Relaxed structures from a DFT study of these cases:
- tetrakis(dimethylamido)hafnium adsorbed on a full inhibitor layer of aniline (bound by aniline + OH* → C6H6N* + H2O; 3.9 per nm²) on amorphous Ta2O5 with 4.7 OH per nm²
- the reaction [C6H5N]H* + Hf(NMe2)4 → [C6H5N]Hf(NMe2)3* + HNMe2 (Hf(NMe2)4 = tetrakis(dimethylamido)hafnium) at a full inhibitor layer of aniline (bound by aniline + OH* → C6H6N* + H2O; 3.9 per nm²) on amorphous Ta2O5 with 4.7 OH per nm²
- tetrakis(dimethylamido)hafnium adsorbed on a full inhibitor layer of aniline (bound by aniline + OH* → C6H6N* + H2O; 3.9 per nm²), less one molecule per cell, on amorphous Ta2O5 with 4.7 OH per nm²
- the reaction O-H* + Hf(NMe2)4 → O-Hf(NMe2)3* + HNMe2 (Hf(NMe2)4 = tetrakis(dimethylamido)hafnium) at a full inhibitor layer of aniline (bound by aniline + OH* → C6H6N* + H2O; 3.9 per nm²), less one molecule per cell, on amorphous Ta2O5 with 4.7 OH per nm²
- the reaction [C6H5N]H* + Hf(NMe2)4 → [C6H5N]Hf(NMe2)3* + HNMe2 (Hf(NMe2)4 = tetrakis(dimethylamido)hafnium) at a full inhibitor layer of aniline (bound by aniline + OH* → C6H6N* + H2O; 3.9 per nm²), less one molecule per cell, on amorphous Ta2O5 with 4.7 OH per nm²

They can include metastable forms and reference structures, such as a clean host or a free molecule. Learned potentials proposed many of the starting structures, and made any amorphous part.

A slab (C30H49HfN7O62Ta24), relaxed in r2SCAN+rVV10 with the first 49 atoms held:
173
Lattice="11.1278 0 0 -0.443 11.4116 0 0 0 32.5" pbc="T T F"
H 3.724 9.519 6
H 2.882 7.387 6.176
O 2.842 9.295 6.318
O 2.924 6.495 6.567
H 0.595 9.244 6.573
H 1.854 0.684 7.546
O 0.745 9.534 7.479
H 6.773 5.905 7.679
O 9.882 7.999 7.74
O 7.698 6.181 7.752
O 4.599 10.291 7.785
O 2.536 0.328 8.125
O 4.84 5.154 8.054
Ta 2.679 9.712 8.248
Ta 3.183 6.081 8.387
O 7.596 0.341 8.471
O 9.711 10.951 8.577
H 5.228 4.593 8.747
O 1.61 5.16 8.701
O 10.525 2.332 8.774
O 10.202 5.142 8.752
Ta 9.133 6.652 8.841
O 3.209 7.957 8.753
Ta 5.841 0.005 9.033
O 1.934 2.64 8.963
Ta 10.502 9.309 9.037
O 4.866 1.625 9.154
Ta 9.224 1.087 9.33
Ta 0.371 3.85 9.551
O 7.918 2.576 9.663
O 1.227 9.525 9.707
Ta 3.028 1.444 9.814
O 8.508 8.423 9.819
O 3.427 10.754 9.916
O -0.254 7.551 10.129
O 3.652 5.793 10.381
O 8.093 5.995 10.474
O 5.946 4.169 10.618
O 5.814 10.594 10.649
Ta 7.89 4.029 10.814
O 9.86 3.814 10.904
O 9.649 0.663 11.041
O 5.704 8.032 10.97
O 10.435 9.963 11.014
O 1.763 1.004 11.234
O 3.557 2.826 11.165
O 1.224 3.877 11.188
Ta 7.494 7.897 11.373
O 2.809 8.551 11.393
Ta 4.323 4.605 11.547
Ta 0.822 8.414 11.565
Ta 4.367 9.521 11.561
Ta -0.269 11.349 12.288
O 1.364 6.806 12.494
O 3.823 11.189 12.545
O -0.046 1.977 12.59
O 8.003 3.518 12.577
O 7.617 9.363 12.561
Ta 1.947 2.691 12.701
O 1.004 9.97 12.732
O 10.287 8.059 12.759
Ta 10.087 3.603 12.937
O 2.913 4.628 12.932
O 5.385 5.476 12.902
O 9.99 5.441 12.963
O 7.744 6.804 12.987
O 4.851 8.913 13.257
O 3.583 2.333 13.687
O 9.599 10.939 13.663
O 1.68 0.86 13.789
O 0.78 3.913 13.792
H 8.079 1.31 13.954
Ta 3.55 0.419 14.107
Ta 1.839 5.85 14.111
Ta 9.716 6.975 14.116
O 7.553 0.533 14.182
Ta 6.551 5.909 14.301
Ta 8.012 10.078 14.325
O 9.359 3.091 14.659
O 2.941 7.346 14.668
O 0.206 6.507 14.989
O 8.736 8.452 14.984
O 8.389 5.658 15.112
Ta 4.243 8.623 15.085
O 3.089 10.129 15.057
H 3.38 4.038 15.188
O 5.747 7.219 15.243
H 10.571 1.024 15.258
O 6.358 4.284 15.321
O 6.177 9.967 15.277
O 4.935 0.887 15.435
N 2.774 4.754 15.583
Ta 8.105 3.748 15.886
Ta 6.583 0.35 16.166
C 10.582 1.055 16.335
O 7.454 2.058 16.435
H 0.975 2.563 16.397
N 8.285 10.858 16.41
H 1.736 9.235 16.811
C 0.332 1.915 16.986
H 4.54 3.382 16.974
C 2.897 4.771 16.958
H 8.089 10.057 17.01
C 9.713 0.236 17.056
N 4.3 8.498 17.111
H 1.262 6.138 17.298
H 7.208 6.393 17.267
N 8.98 4.377 17.536
H 5.175 8.149 17.488
C 3.877 3.983 17.59
C 2.035 5.534 17.761
C 2.041 9.054 17.834
O 6.175 0.013 17.948
H 9.687 3.728 17.89
C 7.954 6.534 18.04
C 3.367 8.679 18.114
C 8.913 5.543 18.294
C 0.382 1.956 18.376
C 9.794 0.253 18.457
H 7.215 8.476 18.57
H 0.097 9.449 18.618
H 7.827 2.282 18.83
C 7.955 7.708 18.78
H 1.071 2.629 18.876
C 1.116 9.166 18.857
H 3.434 0.984 18.974
C 3.996 3.973 18.97
H 8.696 11.017 19.036
C 10.685 1.1 19.104
C 2.166 5.514 19.142
C 9.817 5.734 19.345
H 4.754 3.347 19.43
H 7.123 3.818 19.365
C 3.719 8.428 19.448
H 10.548 4.961 19.555
C 7.527 2.856 19.709
H 1.506 6.133 19.736
H 4.723 8.071 19.661
C 3.143 4.74 19.76
C 8.881 7.908 19.797
H 2.236 0.118 19.927
Hf 5.948 0.287 19.977
C 3.082 0.809 20.001
C 9.797 6.903 20.087
H 10.732 1.095 20.188
C 1.48 8.928 20.181
H 8.435 3.078 20.294
H 2.719 1.775 20.38
H 8.878 8.833 20.359
N 6.546 2.135 20.484
C 2.787 8.555 20.466
N 4.142 0.278 20.839
H 3.241 4.736 20.839
H 10.513 7.033 20.889
H 0.752 9.035 20.976
N 6.717 10.625 21.219
H 8.653 0.678 21.417
H 5.763 3.875 21.391
H 3.081 8.346 21.49
H 5.311 9.079 21.456
C 6.146 2.88 21.66
H 6.988 8.563 21.681
C 6.282 9.388 21.845
H 8.763 10.441 21.766
C 7.914 11.137 21.859
C 3.715 0.05 22.196
H 5.367 2.35 22.208
H 2.437 10.748 22.241
H 7 3.035 22.335
H 3.369 0.983 22.668
H 4.092 11.064 22.798
H 6.174 9.517 22.933
H 7.754 11.298 22.935

A slab (C32H56HfN8O62Ta24), relaxed in r2SCAN+rVV10 with the first 49 atoms held:
183
Lattice="11.1278 0 0 -0.443 11.4116 0 0 0 32.5" pbc="T T F"
H 3.724 9.519 6
H 2.882 7.387 6.176
O 2.842 9.295 6.318
O 2.924 6.495 6.567
H 0.595 9.244 6.573
H 1.854 0.684 7.546
O 0.745 9.534 7.479
H 6.773 5.905 7.679
O 9.882 7.999 7.74
O 7.698 6.181 7.752
O 4.599 10.291 7.785
O 2.536 0.328 8.125
O 4.84 5.154 8.054
Ta 2.679 9.712 8.248
Ta 3.183 6.081 8.387
O 7.596 0.341 8.471
O 9.711 10.951 8.577
H 5.228 4.593 8.747
O 1.61 5.16 8.701
O 10.525 2.332 8.774
O 10.202 5.142 8.752
Ta 9.133 6.652 8.841
O 3.209 7.957 8.753
Ta 5.841 0.005 9.033
O 1.934 2.64 8.963
Ta 10.502 9.309 9.037
O 4.866 1.625 9.154
Ta 9.224 1.087 9.33
Ta 0.371 3.85 9.551
O 7.918 2.576 9.663
O 1.227 9.525 9.707
Ta 3.028 1.444 9.814
O 8.508 8.423 9.819
O 3.427 10.754 9.916
O -0.254 7.551 10.129
O 3.652 5.793 10.381
O 8.093 5.995 10.474
O 5.946 4.169 10.618
O 5.814 10.594 10.649
Ta 7.89 4.029 10.814
O 9.86 3.814 10.904
O 9.649 0.663 11.041
O 5.704 8.032 10.97
O 10.435 9.963 11.014
O 1.763 1.004 11.234
O 3.557 2.826 11.165
O 1.224 3.877 11.188
Ta 7.494 7.897 11.373
O 2.809 8.551 11.393
Ta 4.363 9.519 11.534
Ta 4.323 4.604 11.555
Ta 0.818 8.433 11.564
Ta -0.273 11.378 12.269
O 7.622 9.39 12.499
O 3.799 11.192 12.495
O 11.029 2.018 12.602
O 7.999 3.458 12.587
O 1.39 6.847 12.554
Ta 1.89 2.732 12.688
O 10.282 8.051 12.74
O 1.006 9.983 12.722
O 2.889 4.662 12.905
O 5.39 5.442 12.947
O 9.952 5.44 12.951
O 7.708 6.821 13.011
Ta 10.015 3.601 13.058
O 4.798 8.906 13.248
H 7.891 1.354 13.603
O 9.598 10.956 13.627
O 3.503 2.35 13.679
O 1.613 0.864 13.752
O 0.783 3.951 13.825
Ta 3.482 0.411 14.033
O 7.492 0.561 13.982
Ta 1.871 5.876 14.135
Ta 9.708 6.97 14.098
Ta 8.012 10.088 14.268
Ta 6.52 5.936 14.365
O 9.384 3.255 14.827
O 2.945 7.375 14.773
O 8.739 8.483 14.935
O 0.196 6.513 14.99
O 3.087 10.175 15.044
H 10.674 0.995 15.116
H 3.163 3.868 15.089
Ta 4.266 8.675 15.088
O 6.174 10.006 15.145
O 4.919 0.972 15.249
O 8.367 5.706 15.157
O 5.709 7.266 15.3
O 6.318 4.367 15.444
N 2.909 4.746 15.54
Ta 6.59 0.48 15.916
Ta 8.05 3.863 16.094
C 10.708 0.968 16.189
H 1.351 2.16 16.285
N 8.246 10.973 16.253
O 7.427 2.096 16.445
H 1.644 8.909 16.694
H 3.732 2.561 16.753
C 9.73 0.271 16.899
C 0.606 1.615 16.858
C 3.322 4.675 16.853
H 7.93 10.245 16.891
H 9.778 6.75 17.235
N 4.277 8.807 17.159
H 3.072 6.753 17.295
C 3.677 3.428 17.404
H 10.92 4.531 17.518
H 5.092 10.374 17.55
H 5.076 8.361 17.608
O 5.613 11.213 17.589
C 3.334 5.788 17.701
C 1.925 9.142 17.714
H 0.87 5.919 17.773
C 8.858 6.906 17.791
N 8.488 4.463 17.872
H 9.144 9.014 17.907
C 8.057 5.799 18.121
C 3.276 9.122 18.089
C 0.684 1.576 18.244
C 0.445 5.025 18.234
C 8.487 8.192 18.158
C 9.775 0.291 18.294
H -0.085 9.498 18.326
H 1.259 4.354 18.497
C 0.948 9.46 18.643
H 1.526 2.03 18.748
C 3.904 3.288 18.761
C 6.835 6.047 18.76
C 7.299 8.418 18.841
H 8.542 11.218 18.856
C 10.812 0.93 18.961
H 6.179 5.217 18.988
C 3.583 5.645 19.055
C 6.474 7.333 19.126
H 7.015 9.422 19.138
H 6.485 1.256 19.223
H 4.123 2.303 19.157
H 6.542 3.02 19.191
H 10.168 6.103 19.162
C 3.6 9.43 19.419
N 10.815 5.368 19.452
C 3.849 4.395 19.608
H 3.527 6.521 19.692
H 5.539 7.478 19.653
H 4.642 9.465 19.719
C 6.68 2.145 19.832
H 10.845 0.903 20.042
C 1.275 9.747 19.964
Hf 9.13 3.797 20.138
H 0.979 6.932 20.092
C 2.61 9.727 20.346
N 8.008 2.126 20.413
H 1.18 3.135 20.398
C 0.564 5.99 20.464
H 5.903 2.188 20.614
H 7.95 0.03 20.682
H 4.023 4.283 20.672
H 1.385 5.317 20.689
H 0.499 9.993 20.679
H 9.022 6.772 20.852
C 8.18 0.955 21.234
C 0.81 2.917 21.399
N 8.015 4.974 21.358
H 0 6.174 21.377
H 2.891 9.961 21.367
N 10.53 3.208 21.525
H 9.201 0.89 21.611
H 1.034 1.857 21.611
C 8.352 6.361 21.61
H 7.451 6.989 21.596
H 6.026 5.152 22.032
H 7.499 0.971 22.101
H 1.409 3.507 22.11
H 6.712 3.515 22.116
C 6.94 4.572 22.237
H 8.828 6.488 22.595
C 10.136 3.067 22.916
H 9.06 3.188 23.04
H 10.408 2.076 23.313
H 7.199 4.749 23.293
H 10.64 3.813 23.55

A slab (C30H49HfN7O62Ta24), relaxed in r2SCAN+rVV10 with the first 49 atoms held:
173
Lattice="11.1278 0 0 -0.443 11.4116 0 0 0 32.5" pbc="T T F"
H 3.724 9.519 6
H 2.882 7.387 6.176
O 2.842 9.295 6.318
O 2.924 6.495 6.567
H 0.595 9.244 6.573
H 1.854 0.684 7.546
O 0.745 9.534 7.479
H 6.773 5.905 7.679
O 9.882 7.999 7.74
O 7.698 6.181 7.752
O 4.599 10.291 7.785
O 2.536 0.328 8.125
O 4.84 5.154 8.054
Ta 2.679 9.712 8.248
Ta 3.183 6.081 8.387
O 7.596 0.341 8.471
O 9.711 10.951 8.577
H 5.228 4.593 8.747
O 1.61 5.16 8.701
O 10.525 2.332 8.774
O 10.202 5.142 8.752
Ta 9.133 6.652 8.841
O 3.209 7.957 8.753
Ta 5.841 0.005 9.033
O 1.934 2.64 8.963
Ta 10.502 9.309 9.037
O 4.866 1.625 9.154
Ta 9.224 1.087 9.33
Ta 0.371 3.85 9.551
O 7.918 2.576 9.663
O 1.227 9.525 9.707
Ta 3.028 1.444 9.814
O 8.508 8.423 9.819
O 3.427 10.754 9.916
O -0.254 7.551 10.129
O 3.652 5.793 10.381
O 8.093 5.995 10.474
O 5.946 4.169 10.618
O 5.814 10.594 10.649
Ta 7.89 4.029 10.814
O 9.86 3.814 10.904
O 9.649 0.663 11.041
O 5.704 8.032 10.97
O 10.435 9.963 11.014
O 1.763 1.004 11.234
O 3.557 2.826 11.165
O 1.224 3.877 11.188
Ta 7.494 7.897 11.373
O 2.809 8.551 11.393
Ta 4.365 9.519 11.541
Ta 4.325 4.608 11.554
Ta 0.817 8.425 11.566
Ta -0.274 11.373 12.272
O 1.37 6.83 12.534
O 7.624 9.383 12.516
O 3.803 11.188 12.507
O -0.077 2.009 12.585
O 8 3.478 12.584
Ta 1.916 2.713 12.691
O 10.277 8.059 12.744
O 1.004 9.982 12.722
O 2.912 4.634 12.938
O 5.387 5.475 12.918
Ta 10.039 3.6 13.014
O 9.968 5.442 12.951
O 7.718 6.816 13.001
O 4.823 8.908 13.247
O 9.598 10.967 13.646
H 7.944 1.347 13.748
O 3.527 2.316 13.687
O 1.613 0.855 13.766
O 0.786 3.935 13.807
O 7.492 0.55 14.048
Ta 3.473 0.382 14.051
Ta 1.83 5.841 14.124
Ta 9.703 6.971 14.099
Ta 6.528 5.927 14.339
Ta 8.021 10.087 14.281
O 2.942 7.313 14.734
O 9.399 3.206 14.77
O 8.73 8.472 14.949
O 0.184 6.519 14.991
O 3.037 10.106 14.986
O 8.367 5.686 15.137
Ta 4.24 8.623 15.068
O 6.174 9.982 15.172
H 10.711 0.948 15.254
H 3.085 3.872 15.311
O 5.712 7.237 15.289
O 4.876 0.879 15.362
O 6.319 4.317 15.36
N 2.714 4.755 15.658
Ta 6.563 0.395 15.984
Ta 8.05 3.805 16.002
C 10.672 0.952 16.33
N 8.237 10.909 16.312
O 7.432 2.06 16.377
H 1.252 2.23 16.51
H 1.69 9.185 16.776
H 7.963 10.134 16.917
C 9.68 0.235 16.996
C 0.495 1.668 17.05
C 3.027 4.898 16.99
H 3.996 2.977 17.148
N 4.308 8.817 17.097
H 2.13 6.842 17.199
H 10.032 6.676 17.522
H 5.229 8.644 17.489
C 3.701 3.874 17.688
C 2.666 6.051 17.708
N 8.488 4.475 17.758
C 2.063 9.451 17.757
O 5.717 11.368 17.768
C 9.05 6.872 17.94
C 8.119 5.821 18.025
C 3.434 9.311 18.041
H 4.915 11.108 18.247
H 9.435 8.937 18.329
C 9.653 0.273 18.395
C 0.479 1.678 18.437
C 8.705 8.137 18.386
H 6.094 5.296 18.545
C 6.834 6.091 18.521
H 0.146 10.041 18.462
C 1.19 9.918 18.719
H 7.333 1.886 18.908
C 7.439 8.386 18.915
H 8.42 11.159 18.918
H 1.245 2.212 18.986
C 3.982 4.002 19.04
C 2.983 6.183 19.049
C 6.505 7.36 18.971
C 10.603 0.987 19.107
H 10.875 5.446 19.166
H 1.046 4.278 19.341
H 7.187 9.376 19.281
C 3.871 9.67 19.335
H 5.514 7.517 19.38
H 4.486 3.193 19.558
H 2.688 7.086 19.572
H 4.916 9.55 19.597
C 3.636 5.161 19.733
H 5.909 1.663 19.928
C 7.005 1.749 19.941
C 0.27 4.814 19.897
Hf 8.602 4.286 20.007
C 1.63 10.259 19.997
H 10.564 0.99 20.189
H 7.398 0.782 20.287
C 2.977 10.131 20.296
N 10.478 3.922 20.569
H 0.774 5.492 20.601
H 0.93 10.625 20.737
N 7.445 2.837 20.787
H 3.845 5.252 20.792
H 0.804 2.568 21.285
H 6.15 5.459 21.281
H 3.348 10.386 21.282
N 8.236 5.69 21.445
C -0.035 3.185 21.641
H 6.667 7.105 21.672
C 6.888 6.04 21.838
H 10.219 6.185 21.928
H 9.082 7.538 22.033
H 10.363 2.53 22.12
H 5.901 2.639 22.214
C 7 2.666 22.153
C 9.201 6.457 22.203
H 0.371 3.863 22.407
H 7.368 1.717 22.57
H 7.362 3.48 22.78
H 6.728 5.84 22.91
H 9.085 6.288 23.285
